Relaxed point defects in ZrSi2 (Cmcm)

Each is one defect in a periodic cell, named by the atoms that it adds and removes. Nearby atoms may have rearranged, and its site needn't be the most stable one. Unless it was free, the lattice is the bulk crystal's, which may come from another functional.

Sn in place of one Si atom (Si35SnZr18), relaxed in r2SCAN:
54
Lattice="-5.5304 -7.434 0 0 -14.868 0 0 0 10.9996" pbc="T T T"
Si -3.69 -18.595 0.917
Si -1.829 -15.645 0.917
Zr -3.633 -13.342 0.917
Zr 0 -13.295 0.917
Si -1.84 -11.161 0.917
Si -3.701 -8.211 0.917
Si 0 -8.202 0.917
Zr -1.897 -5.908 0.917
Sn 0 -3.724 0.917
Si 0 -11.145 2.75
Si 0 -6.659 2.742
Zr -3.691 -16.441 2.753
Si -1.833 -14.111 2.759
Si -3.607 -11.145 2.826
Zr -1.84 -9.007 2.753
Si -3.697 -6.677 2.759
Si -1.923 -3.711 2.826
Zr 0 -1.534 2.809
Si -3.704 -18.591 4.601
Si -1.854 -15.633 4.597
Zr -3.684 -13.294 4.587
Zr 0 -13.291 4.59
Si -1.826 -11.157 4.601
Si -3.676 -8.199 4.597
Si 0 -8.192 4.581
Zr -1.847 -5.86 4.587
Si 0 -3.723 4.59
Zr -3.695 -16.443 6.416
Si -1.846 -14.093 6.416
Si -3.687 -11.142 6.416
Si 0 -11.142 6.416
Zr -1.835 -9.009 6.416
Si -3.684 -6.659 6.416
Si 0 -6.663 6.416
Si -1.843 -3.708 6.416
Zr 0 -1.574 6.416
Si -3.704 -18.591 8.232
Si -1.854 -15.633 8.236
Zr -3.684 -13.294 8.246
Zr 0 -13.291 8.243
Si -1.826 -11.157 8.232
Si -3.676 -8.199 8.236
Zr -1.847 -5.86 8.246
Si 0 -3.723 8.243
Si 0 -8.192 8.252
Si -3.607 -11.145 10.007
Si -1.923 -3.711 10.007
Zr 0 -1.534 10.024
Zr -3.691 -16.441 10.079
Si -1.833 -14.111 10.074
Si 0 -11.145 10.083
Zr -1.84 -9.007 10.079
Si -3.697 -6.677 10.074
Si 0 -6.659 10.09
